Relaxed structures: amorphous SiO2/HfO2 with an oxide layer of 50% Sc and 50% Yb

Each slab has the added oxide between SiO2 below and HfO2 above. Learned potentials melted, quenched and relaxed it. DFT then relaxed only its middle, for up to 12 steps.

A slab (Hf24O108Sc4Si24Yb4), relaxed in r2SCAN:
164
Lattice="10.5 0 0 0 10.5 0 0 0 29" pbc="T T F"
O 4.016 4.548 5.358
O 9.2 5.596 5.429
O 5.059 8.904 5.438
O 1.372 5.433 5.477
O 3.246 7.139 5.537
O 6.581 5.103 5.564
O 7.426 7.683 5.603
O 5.934 2.507 5.721
O 7.062 10.428 5.676
O 8.515 2.015 5.824
O 2.529 9.743 5.816
Si 2.9 5.617 5.945
O 0.161 3.307 5.997
Si 5.436 4.038 6.029
Si 7.759 6.128 6.012
O 0.315 0.647 6.127
Si 3.629 8.592 6.109
Si 6.535 8.962 6.104
Si 0.003 4.905 6.151
Si 7.073 1.446 6.255
Si 9.963 1.967 6.527
Si 1.467 10.311 6.9
O 5.168 4.098 7.644
O 2.956 5.472 7.57
O 7.894 6.068 7.623
O 0.84 8.974 7.619
O 10.377 5.223 7.749
O 3.792 8.636 7.745
O 6.391 8.9 7.743
O 7.075 1.338 7.873
O 2.117 0.875 7.974
O 9.82 1.981 8.147
O 5.305 6.587 8.104
Si 4.356 5.309 8.368
O 4.625 1.343 8.453
Si 5.158 8.145 8.486
Si 9.157 5.873 8.602
Si 3.171 1.287 9.094
Si 6.071 1.702 9.12
O 9.783 7.353 9.128
Si 0.214 8.695 9.097
O 9.755 10.037 9.413
Si 9.904 1.191 9.577
O 2.833 2.643 9.746
O 8.753 4.888 9.775
O 6.393 3.121 9.929
O 3.935 5.237 9.906
O 1.618 8.535 10.027
O 4.623 8.529 9.972
O 3.039 0.131 10.509
O 0.751 1.159 10.462
O 9.009 2.243 10.456
O 5.934 0.964 10.624
Si 3.135 8.856 10.608
Si 9.427 3.825 10.797
O 0.488 4.083 11.001
Yb 2.589 4.126 11.075
Si 6.127 2.432 11.437
Si 1.833 0.871 11.572
O 4.851 3.373 12.032
O 3.339 8.33 12.101
O 8.613 4.186 12.173
O 2.328 2.146 12.364
O 1.418 10.216 12.641
O 6.975 2.184 12.756
O 5.193 5.826 13.349
Si 4.583 4.311 13.362
O 2.966 4.465 13.396
Si 9.17 3.715 13.593
O 9.954 2.322 13.753
Yb 4.237 7.67 13.788
O 10.4 4.766 14.067
Yb 1.438 2.999 14.151
Si 1.513 10.079 14.253
O 6.302 10.363 14.546
O 6.291 7.725 14.609
O 5.348 3.78 14.696
Yb 6.567 1.947 14.76
O 8.118 4.111 14.823
O 2.719 9.044 14.78
O 2.208 0.94 14.934
O 0.071 9.793 14.921
Sc 6.388 5.635 15.174
Si 6.437 9.09 15.476
Hf 9.887 5.026 15.96
O 0.51 6.641 16.067
O 4.745 1.51 16.176
O 8.133 1.522 16.187
O 0.951 3.694 16.216
O 4.755 6.29 16.258
Hf 3.502 10.454 16.26
Hf 9.421 0.006 16.386
O 5.011 9.09 16.413
O 8.126 6.156 16.48
O 7.775 9.078 16.451
O 0.537 0.963 17.055
O 6.251 3.576 17.745
Hf 1.055 7.498 17.678
O 2.69 8.855 17.66
O 9.546 3.667 17.817
Hf 4.383 7.307 17.814
O 9.931 8.884 17.791
Hf 0.98 2.664 17.915
Hf 4.685 2.332 18.031
Sc 7.846 2.315 18.044
O 2.903 3.314 17.983
Hf 8.247 7.446 17.95
O 3.417 0.7 18.194
O 2.514 6.323 18.274
O 6.312 8.004 18.343
O 8.815 0.655 18.549
O 10.131 6.429 18.599
O 6.138 0.992 18.741
O 4.74 5.943 19.261
O 7.843 5.95 19.322
Sc 3.023 4.743 19.454
Sc 6.263 4.709 19.51
Hf 9.523 4.769 19.532
Hf 6.334 9.682 19.475
Hf 2.624 9.947 19.507
O 1.076 0.763 19.623
Hf 9.998 10.014 19.558
O 0.927 3.771 19.78
O 1.096 8.623 19.901
O 8.164 8.864 19.946
O 4.477 9.001 19.914
O 4.598 3.341 19.96
O 8.038 3.381 19.97
O 2.8 4.664 21.59
O 6.302 4.665 21.59
O 9.801 4.664 21.589
O 2.799 9.916 21.602
O 6.302 9.915 21.6
O 9.799 9.915 21.605
O 2.801 2.135 21.789
O 6.298 2.136 21.79
O 9.799 2.136 21.791
O 2.8 7.39 21.794
O 6.299 7.388 21.793
O 9.8 7.389 21.795
Hf 1.05 3.25 22.071
Hf 4.55 3.249 22.073
Hf 8.048 3.251 22.072
Hf 1.05 8.503 22.087
Hf 4.551 8.502 22.084
Hf 8.05 8.502 22.085
Hf 2.8 0.666 23.184
Hf 6.299 0.664 23.183
Hf 9.798 0.668 23.185
Hf 2.799 5.911 23.176
Hf 6.299 5.911 23.176
Hf 9.799 5.91 23.176
O 1.049 4.615 23.546
O 4.551 4.615 23.547
O 8.052 4.616 23.546
O 1.05 1.812 23.601
O 4.548 1.81 23.604
O 8.047 1.812 23.602
O 1.05 7.056 23.605
O 4.548 7.056 23.606
O 8.047 7.056 23.605
O 1.051 9.87 23.561
O 4.554 9.867 23.558
O 8.048 9.869 23.561

A slab (Hf24O108Sc4Si24Yb4), relaxed in r2SCAN:
164
Lattice="10.5 0 0 0 10.5 0 0 0 29" pbc="T T F"
O 6.726 3.791 5.318
O 4.233 2.712 5.388
O 1.91 1.123 5.777
O 9.252 4.657 5.814
Si 5.255 3.833 6.003
O 4.84 5.424 5.982
O 0.233 6.815 6.131
O 0.331 9.541 6.153
Si 3.357 1.663 6.304
Si 7.985 3.82 6.346
O 4.16 0.255 6.532
O 8.543 8.26 6.607
O 8.288 2.269 6.665
Si 10.364 5.351 6.77
Si 10.164 8.204 6.766
Si 1.011 0.326 6.879
O 1.026 4.237 6.912
O 6.202 9.382 7.006
O 4.175 7.852 7.138
Si 4.406 6.244 7.348
Si 4.647 9.438 7.385
O 10.489 1.35 7.584
O 2.946 2.609 7.585
O 5.408 3.419 7.6
O 7.623 4.59 7.736
O 3.037 5.492 7.738
Si 7.622 9.087 7.66
Si 8.918 1.454 7.903
Si 2.288 4.052 7.914
O 8.337 10.475 7.996
O 1.908 10.267 8.103
O 9.9 5.67 8.302
O 10.433 8.205 8.38
Si 6.268 4.406 8.589
O 5.475 5.844 8.556
O 4.267 9.809 8.926
O 7.386 8.302 9.045
O 8.599 2.178 9.3
Si 10.288 6.881 9.308
Si 2.806 10.279 9.447
O 2.011 3.838 9.496
O 6.636 3.807 10.03
O 2.743 1.246 10.086
O 1.119 6.622 10.168
O 9.138 7.079 10.423
Si 2.155 2.661 10.594
Si 7.886 2.878 10.591
Si 7.898 8.136 10.58
O 2.461 9.208 10.646
O 8.243 9.564 11.188
O 0.7 2.477 11.258
O 8.979 3.853 11.334
O 6.847 7.401 11.618
O 7.391 1.829 11.673
O 3.153 3.143 11.777
Si 1.122 6.44 11.761
Si 3.078 8.508 11.956
Si 10.356 3.558 12.13
O 2.692 6.889 12.13
O 0.701 4.976 12.21
O 4.638 8.663 12.157
O 0.288 7.593 12.631
Sc 7.788 0.2 12.68
Si 5.946 7.929 12.865
Si 3.258 2.83 13.342
O 2.335 9.166 13.306
O 10.238 2.969 13.623
O 4.799 2.593 13.717
O 6.626 9.172 13.697
O 9.489 10.369 13.661
O 5.503 6.685 13.822
O 2.379 1.581 13.932
Si 1.098 8.235 13.864
O 2.642 4.08 14.229
Yb 3.65 5.901 14.669
O 1.716 7.008 14.742
O 7.373 1.381 14.8
Sc 8.857 2.852 15.037
O 7.332 4.071 15.03
Sc 3.207 0.236 15.227
O 0.479 9.034 15.17
Si 9.764 10.21 15.203
Hf 5.886 2.701 15.344
Yb 1.338 2.836 15.57
Sc 6.675 9.85 15.722
O 4.937 4.568 15.842
O 5.073 0.716 15.857
O 10.225 1.126 15.864
O 10.135 4.158 15.935
Yb 6.619 6.007 15.876
O 5.84 8.03 16.126
O 3.188 9.044 16.34
O 8.643 9.743 16.258
O 2.779 1.549 16.569
O 3.298 6.455 16.676
Hf 1.683 7.726 16.684
O 8.111 5.815 17.391
O 5.901 2.671 17.529
O 8.622 2.686 17.64
O 0.486 6.285 17.629
O 0.731 2.801 17.769
Hf 9.615 4.568 17.804
Hf 4.625 8.121 17.761
O 0.564 9.796 17.752
O 5.952 9.865 17.796
Hf 4.511 1.023 17.948
O 5.618 6.293 17.944
Hf 9.965 1.069 17.964
Yb 4.459 4.477 18.029
O 2.576 7.819 18.623
O 3.474 10.122 18.848
O 3.579 2.55 18.884
O 8.352 0.729 19.183
Hf 7.139 2.717 19.237
O 2.732 4.884 19.178
Hf 7.14 6.187 19.287
O 8.074 7.96 19.262
Hf 1.783 3.036 19.439
Hf 1.394 6.315 19.418
Hf 1.64 9.633 19.378
Hf 7.077 9.614 19.448
O 8.24 4.445 19.483
O 0.652 1.072 19.748
O 5.75 1.103 19.756
O 5.748 4.386 19.773
O 0.295 4.556 19.784
O 5.52 8.127 19.785
O 0.458 8.059 19.967
O 1.623 2.783 21.482
O 6.873 2.786 21.481
O 1.62 6.273 21.483
O 6.872 6.276 21.483
O 1.619 9.774 21.479
O 6.869 9.779 21.478
O 4.345 2.776 21.682
O 9.594 2.777 21.676
O 4.343 6.274 21.682
O 9.593 6.276 21.679
O 4.34 9.772 21.676
O 9.592 9.777 21.67
Hf 0.206 1.027 21.961
Hf 5.454 1.024 21.963
Hf 0.209 4.527 21.966
Hf 5.46 4.526 21.969
Hf 0.206 8.026 21.962
Hf 5.455 8.024 21.965
Hf 2.87 2.773 23.069
Hf 8.121 2.775 23.066
Hf 2.869 6.271 23.071
Hf 8.121 6.276 23.068
Hf 2.868 9.77 23.066
Hf 8.12 9.776 23.061
O 1.572 1.027 23.435
O 6.824 1.03 23.435
O 1.576 4.526 23.444
O 6.827 4.529 23.445
O 1.572 8.023 23.438
O 6.824 8.03 23.436
O 4.013 1.018 23.489
O 9.265 1.024 23.486
O 4.019 4.522 23.495
O 9.268 4.524 23.489
O 4.014 8.023 23.493
O 9.265 8.029 23.487

A slab (Hf24O108Sc4Si24Yb4), relaxed in r2SCAN:
164
Lattice="10.5 0 0 0 10.5 0 0 0 29" pbc="T T F"
O 2.177 1.953 5.003
O 4.917 3.121 5.264
O 10.025 1.533 5.42
O 7.594 2.522 5.517
O 1.139 9.95 5.522
O 7.888 10.375 5.649
Si 1.027 1.058 5.781
Si 3.613 2.255 5.775
O 4.228 0.771 5.949
O 7.317 7.693 6.047
Si 8.544 1.323 6.065
Si 6.32 3.353 6.101
O 6.665 4.953 6.109
O 0.892 7.412 6.261
O 9.104 5.886 6.382
O 3.289 8.769 6.4
O 0.946 4.78 6.603
Si 1.653 8.799 6.57
Si 7.343 9.203 6.65
Si 7.544 6.204 6.689
Si 0.102 6.146 6.911
Si 4.272 9.977 6.919
O 5.803 9.532 7.041
O 3.107 3.1 7.075
O 1.308 1.248 7.386
O 6.145 2.661 7.58
Si 2.081 4.221 7.611
O 8.712 1.345 7.71
O 8.376 9.32 7.93
O 3.034 5.487 7.966
O 1.35 9.315 8.111
O 3.615 0.023 8.304
O 7.179 6.339 8.268
Si 2.012 0.276 8.498
O 10.498 6.438 8.491
O 5.348 4.749 8.684
Si 8.544 0.18 8.834
Si 5.513 3.18 8.958
O 1.725 3.636 9.143
Si 4.091 5.636 9.123
O 4.746 7.094 9.293
O 4.107 2.556 9.443
Si 6.371 7.093 9.464
O 7.373 0.701 9.832
O 6.902 8.585 9.822
O 9.759 10.415 9.879
O 1.671 0.722 9.99
Si 10.153 6.362 10.083
O 6.508 3.095 10.2
Si 2.914 3.342 10.256
O 9.415 4.951 10.429
O 3.587 4.891 10.508
O 9.169 7.527 10.668
O 1.069 6.449 10.84
Si 7.266 1.878 10.917
Si 0.541 10.415 10.892
O 6.712 6.6 11.045
Si 7.711 8.05 11.178
O 1.164 8.976 11.199
O 8.646 2.567 11.447
O 2.907 2.573 11.676
Si 9.526 3.962 11.704
Si 1.712 7.584 11.833
O 3.284 7.434 11.949
O 0.524 3.521 11.962
O 0.341 0.681 12.29
O 6.513 1.491 12.306
Yb 4.698 5.982 12.422
O 7.672 9.042 12.397
Hf 1.405 2.136 13.078
O 6.082 4.237 13.11
O 8.811 4.489 13.074
Yb 4.553 2.794 13.281
O 3.281 4.599 13.324
O 1.032 7.354 13.29
Sc 7.61 2.924 13.581
O 5.939 6.89 13.808
Sc 7.199 10.445 13.838
O 3.083 1.226 14.028
Sc 7.419 5.681 14.294
O 8.524 1.347 14.38
O 9.102 6.89 14.44
Si 0.21 7.169 14.631
O 5.584 1.267 14.7
O 1.078 3.12 14.746
Si 4.106 0.543 15.124
Hf 2.54 4.528 15.142
O 4.167 9.47 15.063
O 4.214 3.383 15.43
O 7.139 9.198 15.369
O 7.319 3.724 15.548
O 0.848 5.907 15.498
Yb 5.305 7.803 15.596
O 0.046 8.493 15.561
O 3.831 6.115 15.754
O 7.237 6.594 16.16
Hf 8.663 8.208 16.154
Yb 9.24 2.258 16.283
Hf 5.694 2.661 16.638
O 4.035 1.077 16.699
O 0.169 0.896 16.846
O 7.332 1.464 17.029
O 2.261 4.433 17.312
O 9.494 4.202 17.361
Hf 0.536 5.502 17.548
Sc 7.66 5.227 17.577
O 9.331 6.853 17.599
O 5.637 4.429 17.651
Hf 3.942 5.635 17.668
O 2.103 6.962 17.718
O 5.229 7.269 17.734
O 8.729 9.447 17.892
O 5.59 9.865 18.387
Hf 7.353 0.301 18.674
Hf 0.235 0.411 18.664
Hf 3.944 0.555 18.678
O 5.457 1.935 18.793
O 2.06 1.332 18.979
O 9.098 1.539 19.012
Hf 8.975 7.754 19.389
O 0.339 8.919 19.366
O 3.495 9.092 19.421
O 0.39 6.139 19.545
O 7.585 6.069 19.474
Hf 1.986 7.756 19.455
Hf 5.381 8.097 19.475
O 3.807 6.317 19.633
O 7.297 8.741 19.814
O 0.357 3.51 20.427
O 3.81 3.546 20.416
O 7.363 3.494 20.457
O 7.227 0.949 20.664
O 3.94 1.033 20.712
O 0.323 1.022 20.759
Hf 2.078 2.488 20.868
Hf 9.116 2.514 20.896
Hf 5.588 2.559 20.87
O 2.08 6.949 21.285
O 5.582 6.948 21.279
O 9.095 6.944 21.283
Hf 0.352 5.411 21.483
Hf 3.852 5.414 21.481
Hf 7.357 5.412 21.481
O 5.591 9.52 21.949
O 2.101 4.425 21.98
O 5.602 4.428 21.978
O 9.101 4.421 21.988
O 2.085 9.519 21.961
O 9.085 9.515 21.964
Hf 0.331 0.117 22.508
Hf 3.833 0.12 22.498
Hf 7.334 0.119 22.51
O 2.091 1.455 22.663
O 5.59 1.455 22.666
O 9.092 1.451 22.681
Hf 9.091 7.848 23.091
Hf 2.088 7.851 23.09
Hf 5.589 7.856 23.085
O 0.342 6.597 23.228
O 3.842 6.601 23.222
O 7.342 6.603 23.219
O 0.337 9.037 23.81
O 3.844 9.042 23.801
O 7.331 9.04 23.81

A slab (Hf24O108Sc4Si24Yb4), relaxed in r2SCAN:
164
Lattice="10.5 0 0 0 10.5 0 0 0 29" pbc="T T F"
O 7.251 0.693 5.303
O 0.292 7.362 5.334
O 4.544 0.043 5.387
O 9.718 9.804 5.419
O 3.735 7.748 5.528
O 1.915 9.595 5.458
O 5.562 2.706 5.777
O 0.119 4.393 5.751
Si 5.759 1.071 5.94
Si 0.486 8.895 5.903
Si 3.477 9.357 5.909
Si 8.717 0.44 6.035
O 9.642 1.796 6.033
O 4.323 5.068 6.033
Si 0.344 5.976 6.23
Si 3.5 6.407 6.49
Si 5.507 4.121 6.649
Si 10.071 3.192 6.746
O 1.92 6.02 6.708
O 6.832 5.11 6.78
O 9.479 6.137 7.16
O 5.866 0.78 7.536
O 8.721 3.647 7.51
O 0.529 8.757 7.537
O 3.595 9.379 7.537
O 8.28 10.356 7.506
Si 8.234 5.179 7.647
O 4.152 6.838 7.917
O 6.113 8.684 7.923
O 0.654 3.058 7.962
O 5.189 3.599 8.157
Si 6.819 10.139 8.19
Si 4.563 8.34 8.341
O 0.574 0.648 8.533
Si 0.458 9.596 8.91
Si 0.516 2.069 9.24
O 7.976 5.682 9.175
O 9.569 9.15 9.608
Si 5.154 4.061 9.728
O 7.079 10.108 9.787
O 1.622 9.254 9.938
O 5.414 5.662 9.974
O 4.564 8.287 9.966
O 9.626 2.076 10.116
O 1.721 2.286 10.25
O 3.726 3.797 10.397
O 6.306 3.273 10.574
Si 8.299 9.343 10.559
Si 8.286 6.178 10.693
Si 4.565 6.804 10.731
O 3.002 6.492 10.835
O 9.886 6 10.958
O 7.92 7.781 10.982
Si 2.46 3.316 11.254
Sc 2.112 8.1 11.364
Si 9.309 1.52 11.615
O 1.414 4.483 11.68
O 8.723 10.492 11.659
O 7.552 5.197 11.797
Si 6.976 3.656 12.017
Si 0.351 5.567 12.212
O 5.182 7.087 12.211
O 8.29 2.643 12.298
O 0.105 1.614 12.582
O 2.916 2.508 12.568
O 0.972 7.021 12.717
O 3.138 8.73 13.03
O 5.99 3.355 13.252
O 10.007 5.032 13.468
Si 4.45 7.738 13.505
Hf 1.892 1.244 13.712
O 8.803 8.874 14.17
O 0.929 9.791 14.201
Yb 9.724 2.97 14.29
O 3.48 6.687 14.316
O 5.443 8.613 14.396
O 3.704 0.801 14.486
Sc 8.842 6.78 14.497
Hf 1.828 7.778 14.549
Hf 5.086 2.326 14.798
Si 9.894 9.931 14.803
O 9.14 0.858 14.866
O 7.821 5.131 14.928
O 1.107 2.388 14.957
O 0.148 7.077 15.414
O 6.108 0.806 15.673
Sc 7.523 9.646 15.885
Yb 4.416 9.791 15.873
O 3.915 2.842 16.2
O 6.51 3.278 16.266
O 9.129 3.374 16.333
Si 7.777 4.304 16.285
O 8.089 7.505 16.312
O 2.7 8.408 16.292
O 9.876 9.504 16.404
O 6.014 8.861 16.995
Hf 9.982 7.687 17.325
O 7.733 5.315 17.61
O 7.901 0.388 17.689
O 4.524 0.524 17.767
Hf 6.269 1.848 17.766
Yb 9.689 1.885 17.846
O 1.031 6.211 17.777
O 1.25 1.137 17.931
Sc 3.125 2.209 17.937
O 4.601 6.605 17.945
Hf 6.627 7.27 18.031
Hf 2.684 7.396 18.109
O 0.803 8.618 18.487
O 7.763 2.821 18.725
O 4.986 2.957 18.738
O 8.504 8.152 18.69
O 2.548 3.871 18.823
O 10.119 3.59 19.088
Yb 4.486 4.888 19.338
O 3.082 8.942 19.251
Hf 1.026 4.97 19.395
Hf 1.299 10.304 19.38
Hf 8.284 4.595 19.48
O 6.212 8.684 19.549
Hf 7.962 9.907 19.47
Hf 4.694 10.04 19.511
O 9.813 0.477 19.776
O 6.528 5.848 19.8
O 6.376 0.757 19.862
O 9.759 5.989 19.932
O 2.731 6.226 19.898
O 2.982 0.885 19.954
O 1.113 4.861 21.547
O 4.612 4.859 21.545
O 8.11 4.861 21.548
O 1.114 10.111 21.544
O 4.611 10.108 21.545
O 8.11 10.111 21.542
O 1.113 2.138 21.739
O 4.612 2.135 21.74
O 8.111 2.137 21.739
O 1.111 7.386 21.738
O 4.612 7.383 21.739
O 8.111 7.386 21.739
Hf 2.861 1.02 22.031
Hf 6.361 1.02 22.03
Hf 9.861 1.023 22.026
Hf 2.86 6.27 22.028
Hf 6.36 6.27 22.03
Hf 9.86 6.271 22.031
Hf 1.113 3.606 23.131
Hf 4.612 3.605 23.128
Hf 8.112 3.606 23.13
Hf 1.113 8.856 23.127
Hf 4.612 8.854 23.129
Hf 8.112 8.856 23.126
O 2.862 4.897 23.501
O 6.359 4.897 23.503
O 9.861 4.899 23.503
O 2.861 10.147 23.502
O 6.362 10.147 23.501
O 9.861 10.149 23.496
O 2.862 2.456 23.557
O 6.362 2.456 23.556
O 9.861 2.458 23.555
O 2.86 7.706 23.553
O 6.362 7.706 23.555
O 9.861 7.709 23.554

A slab (Hf24O108Sc4Si24Yb4), relaxed in r2SCAN:
164
Lattice="10.5 0 0 0 10.5 0 0 0 29" pbc="T T F"
O 6.674 5.241 5.337
O 9.338 4.465 5.477
O 5.724 2.921 5.581
O 8.583 6.984 5.566
O 5.652 0.36 5.71
O 3.814 4.537 5.792
O 0.122 8.522 5.808
O 7.84 9.416 5.804
O 0.932 2.723 5.853
Si 5.435 4.437 6.035
Si 8.158 5.497 5.966
O 5.369 8.294 5.957
O 1.144 0.239 6.051
O 3.397 1.702 6.144
O 3.029 6.829 6.173
Si 9.041 8.372 6.222
Si 5.002 1.686 6.327
Si 0.051 3.935 6.431
Si 6.322 9.556 6.37
Si 1.845 1.586 6.553
O 1.177 5.092 6.653
O 2.973 9.179 6.698
Si 1.333 9.261 6.655
Si 2.759 5.348 6.754
Si 4.019 7.942 6.788
O 5.596 4.886 7.597
O 8.157 5.403 7.594
O 9.838 3.473 7.826
O 8.956 8.503 7.844
O 5.412 1.902 7.872
O 6.14 9.698 7.988
O 1.737 1.59 8.173
O 4.577 7.365 8.225
O 0.969 8.95 8.211
O 3.217 5.222 8.337
Si 8.679 4.283 8.644
Si 4.744 5.787 8.65
O 9.903 0.354 8.906
Si 9.995 9.21 8.857
O 7.448 3.324 9.102
Si 6.195 2.307 9.233
Si 0.767 1.149 9.432
O 8.582 5.301 9.948
O 5.732 5.894 9.934
O 4.979 3.106 10.011
Yb 6.061 9.584 9.963
O 6.652 0.987 10.055
O 1.688 0.037 10.267
O 9.887 8.61 10.325
O 0.38 2.283 10.498
Si 7.218 5.943 10.679
O 7.472 7.688 10.752
O 4.09 0.85 11.018
Si 4.295 2.502 11.338
Si 2.798 10.443 11.403
Si 8.992 7.975 11.496
O 3.447 8.968 11.712
O 2.908 3.116 11.831
O 7.063 5.313 12.127
O 9.452 6.603 12.112
Yb 0.97 2.767 12.375
O 5.423 2.639 12.467
O 8.932 9.099 12.706
O 2.105 0.568 12.782
Si 3.563 8.178 13.188
O 7.874 2.345 13.356
Si 6.35 1.834 13.493
O 4.844 7.331 13.478
O 2.198 7.405 13.499
O 6.104 0.274 13.63
Sc 8.363 5.667 13.553
O 9.783 4.079 13.763
O 10.416 1.638 13.974
O 7.382 7.536 14.091
Si 8.68 8.453 14.196
Si 9.159 2.661 14.286
O 3.626 9.5 14.282
Si 2.405 0.111 14.35
O 9.764 7.294 14.632
O 1.167 9.706 14.912
O 5.781 2.374 14.98
Sc 1.1 7.646 15.059
O 6.922 5.253 15.194
Sc 5.781 7.095 15.229
O 2.938 1.28 15.292
O 8.708 9.537 15.414
Yb 5.159 0.3 15.579
Yb 10.221 0.499 15.848
O 8.806 2.255 15.835
Hf 5.516 4.087 15.909
O 4.168 5.55 15.988
O 6.057 8.965 16.012
O 1.616 7.329 17.006
O 6.642 0.623 17.31
Hf 7.61 9.067 17.267
O 1.282 0.514 17.423
O 4.349 3.313 17.446
O 6.669 7.067 17.407
O 1.796 3.88 17.528
O 6.797 3.912 17.503
O 3.987 0.306 17.589
O 9.12 7.435 17.619
O 9.118 0.293 17.689
Hf 2.834 5.748 17.66
O 4.01 7.48 17.739
O 9.311 3.972 17.771
Hf 2.693 2.043 17.867
Hf 8.064 2.146 17.877
Hf 8.04 5.639 18.011
Sc 2.804 9.091 17.95
O 6.537 9.122 19.006
Hf 5.404 0.37 19.084
Hf 0.311 3.958 19.09
O 1.277 5.794 19.099
Hf 5.438 7.359 19.099
Hf 0.015 7.476 19.102
Hf 0.066 0.316 19.154
Hf 5.417 3.787 19.152
O 1.276 9.076 19.184
O 1.294 2.138 19.328
O 6.579 2.114 19.337
O 4.017 5.48 19.368
O 6.574 5.565 19.413
O 9.277 2.081 19.53
O 3.989 2.074 19.56
O 9.289 5.722 19.609
O 4.08 9.172 19.61
O 9.331 9.137 19.652
O 5.19 0.368 21.215
O 10.441 0.377 21.219
O 5.184 3.871 21.21
O 10.435 3.885 21.216
O 5.191 7.367 21.218
O 10.443 7.391 21.227
O 2.66 0.375 21.411
O 7.91 0.375 21.415
O 2.655 3.874 21.402
O 7.907 3.881 21.409
O 2.661 7.377 21.414
O 7.913 7.379 21.421
Hf 3.771 2.125 21.691
Hf 9.02 2.13 21.696
Hf 3.775 5.624 21.693
Hf 9.025 5.63 21.706
Hf 3.776 9.125 21.698
Hf 9.029 9.13 21.71
Hf 1.187 0.378 22.804
Hf 6.436 0.373 22.802
Hf 1.187 3.878 22.799
Hf 6.433 3.874 22.798
Hf 1.193 7.379 22.809
Hf 6.438 7.372 22.806
O 2.33 2.129 23.221
O 5.136 2.125 23.168
O 7.578 2.126 23.221
O 10.387 2.137 23.17
O 2.337 5.624 23.22
O 5.14 5.617 23.171
O 7.583 5.622 23.23
O 10.394 5.634 23.179
O 2.336 9.13 23.227
O 5.141 9.121 23.176
O 7.582 9.126 23.232
O 10.393 9.137 23.19

A slab (Hf24O108Sc4Si24Yb4), relaxed in r2SCAN:
164
Lattice="10.5 0 0 0 10.5 0 0 0 29" pbc="T T F"
O 9.456 5.36 5.27
O 6.75 5.894 5.292
O 4.896 7.964 5.266
O 4.37 0.25 5.567
O 0.571 7.324 5.567
O 1.628 4.806 5.653
O 4.18 5.397 5.724
O 2.514 9.02 5.668
Si 5.356 6.507 5.885
O 6.089 2.103 6.033
O 3.513 2.834 6.011
Si 0.357 5.767 6.006
Si 4.083 9.208 5.99
O 0.042 10.028 6.021
Si 8.049 5.33 6.097
Si 1.043 8.726 6.227
Si 3.06 4.377 6.325
Si 4.574 1.642 6.385
O 7.927 3.803 6.605
O 8.487 1.21 6.802
Si 7.349 2.369 7.014
Si 9.803 0.37 7.224
O 8.207 6.273 7.417
O 5.62 6.753 7.468
O 0.142 5.611 7.626
O 4.476 9.098 7.571
O 1.114 8.47 7.819
O 0.369 1.413 7.929
O 2.906 4.525 7.948
O 4.504 1.344 7.989
Si 4.758 7.742 8.405
O 9.441 9.755 8.353
O 6.78 2.412 8.55
Si 9.351 6.058 8.531
O 3.315 7.041 8.572
Si 0.017 8.71 8.977
Si 5.502 1.635 9.221
Si 3.146 5.526 9.232
O 9.526 7.479 9.197
Si 0.25 2.116 9.361
O 9.25 2.714 9.458
O 1.668 2.818 9.735
O 9.182 5.18 9.829
O 5.429 8.191 9.809
O 6.003 0.262 9.932
O 4.656 5.194 9.89
O 4.904 2.662 10.302
O 2.037 5.465 10.359
Si 8.634 3.849 10.482
O 0.321 9.155 10.462
O 7.061 4.037 10.632
O 0.371 1.145 10.718
Si 5.446 4.108 10.789
Si 5.771 9.406 10.825
Yb 9 10.116 10.939
O 3.116 0.849 11.055
Si 1.868 1.846 11.077
O 7.171 9.119 11.61
O 9.409 3.666 11.905
O 8.457 1.206 12.026
O 4.676 9.598 12.051
O 1.82 2.783 12.38
O 5.214 4.346 12.381
Yb 1.545 4.922 12.356
Si 3.857 0.511 12.518
O 5.067 1.47 12.933
Si 8.876 2.449 12.925
O 3.185 5.771 13.18
O 5.579 6.941 13.243
Si 4.744 5.603 13.393
O 2.649 0.602 13.569
O 7.607 3.02 13.744
Sc 6.306 8.699 13.659
O 9.945 2.15 14.087
Sc 5.703 2.731 14.255
O 1.162 4.253 14.324
Hf 1.566 2.136 14.509
O 7.804 8.008 14.646
O 5.204 4.831 14.823
O 8.997 4.941 15.144
O 5.494 9.851 15.119
O 3.341 2.794 15.361
O 0.923 0.497 15.578
Sc 8.641 3.083 15.671
Hf 8.335 6.598 15.83
Sc 0.672 5.097 16.001
O 6.625 2.459 16.065
O 10.117 7.036 16.308
Hf 4.074 4.292 16.403
O 2.688 5.621 16.404
O 0.181 3.197 16.532
O 3.185 9.926 16.464
Si 4.808 9.826 16.553
Si 1.631 10.257 16.787
O 5.04 8.362 17.309
O 1.167 8.85 17.568
O 5.263 0.422 17.716
O 7.886 6.081 17.794
O 8.279 3.424 17.859
O 4.872 3.319 17.962
Yb 3.037 7.23 18.018
O 1.362 0.793 18.057
O 8.304 0.862 18.084
Hf 6.609 2.221 18.144
O 4.856 5.938 18.071
O 1.08 6.164 18.203
O 8.213 8.51 18.166
Yb 10.083 2.142 18.34
Hf 10.067 7.58 18.358
Hf 6.444 7.445 18.539
O 2.848 3.78 19.423
O 3.145 8.998 19.375
Hf 8.257 4.802 19.513
O 10.119 3.829 19.635
Hf 4.688 4.638 19.619
Hf 8.283 10.09 19.589
O 6.568 3.688 19.725
Hf 1.332 4.913 19.727
O 10.177 9.029 19.715
Hf 1.439 10.128 19.697
Hf 4.719 10.298 19.666
O 6.34 8.992 19.779
O 6.467 1.028 20.009
O 9.753 6.35 20.001
O 10.036 0.945 20.137
O 3.042 6.248 20.062
O 6.563 6.217 20.101
O 3.067 0.908 20.167
O 1.26 5.082 21.728
O 4.767 5.083 21.73
O 8.261 5.079 21.732
O 1.26 10.332 21.728
O 4.77 10.332 21.729
O 8.261 10.33 21.732
O 1.26 2.356 21.921
O 4.762 2.357 21.923
O 8.259 2.355 21.929
O 1.262 7.607 21.92
O 4.764 7.607 21.924
O 8.262 7.606 21.926
Hf 3.012 1.243 22.212
Hf 6.511 1.24 22.217
Hf 10.01 1.24 22.215
Hf 3.013 6.493 22.212
Hf 6.513 6.49 22.216
Hf 10.011 6.491 22.214
Hf 1.261 3.827 23.31
Hf 4.762 3.826 23.312
Hf 8.261 3.826 23.315
Hf 1.264 9.077 23.311
Hf 4.766 9.077 23.313
Hf 8.264 9.076 23.315
O 3.01 2.679 23.736
O 6.509 2.676 23.742
O 10.012 2.678 23.739
O 3.011 5.119 23.682
O 6.511 5.117 23.689
O 10.01 5.119 23.686
O 3.013 7.929 23.737
O 6.513 7.926 23.742
O 10.015 7.928 23.738
O 3.013 10.369 23.681
O 6.512 10.367 23.691
O 10.012 10.368 23.687
